Ra2Fe4AsP3 (Amm2)

This crystal was derived from RaBe2P2 (I4/mmm; itself a constructed crystal) by replacing 25% of the P by As in an ordered pattern, then replacing Be by Fe.

Structure relaxed by r2SCAN in our DFT code. Relaxed separately: PBEsol (VASP), the machine-learned potential PET-MAD-S 1.6 and LDA (our DFT code).

Computing times, on virtual CPUs of a shared Intel Xeon server
Method | k-points | One run
r2SCAN (our DFT code) | 6×6×6 | 4.2 min on 2 CPUs
r2SCAN (VASP) | 6×6×6 | not given
PBEsol (VASP) | 6×6×6 | not given
LDA (our DFT code) | 6×6×6 | 3.3 min on 2 CPUs
r2SCAN+rVV10 (our DFT code) | 6×6×6 | 4.3 min on 2 CPUs
HISS (our DFT code) | 4×4×4 | 11 min on 4 CPUs
HSE06 (our DFT code) | 4×4×4 | 10 min on 4 CPUs
PET-MAD-S 1.6 | n/a | under 1 s on 1 CPU
One run is the wall time to compute the 10-atom cell from scratch, at fixed geometry with those k-points, plus any analysis of its bands, orbitals and charges, which differs between methods.

The properties listed below are for a state with no moment on Fe. The formation energy's elemental references include orthorhombic P. The density of states is a broadened average over interpolated bands, and can be 20% or more from the value at the Fermi level itself.

Orthorhombic, Amm2 (No. 38), with a = 5.432 Å, b = 5.431 Å, c = 12.840 Å
Fe 8f (0.246, 0.254, 0.2527)
As 2b (1/2, 0, 0.1574)
P 2a (0, 0, 0.6668), 2b (1/2, 0, 0.8342), 2a (0, 0, 0.3347)
Ra 2a (0, 0, 0.9988), 2b (1/2, 0, 0.4971)

At 0 K, PET-MAD-S 1.6 finds no imaginary vibration in a supercell of 80 atoms.

Property | Method and value
Formation energy (eV/atom) | r2SCAN gives −0.570, PBEsol gives −0.759, LDA gives −0.843
Volume per atom (Å³) | r2SCAN gives 18.94, PBEsol gives 18.36, PET-MAD-S 1.6 gives 19.53, LDA gives 17.87
Bulk modulus (GPa) | PET-MAD-S 1.6 gives 76
Density of states at E_F (states/eV per atom) | r2SCAN gives 0.51, PBEsol gives 0.53, LDA gives 0.51

It has no band gap in r2SCAN, and the states at the Fermi level are mainly Fe d.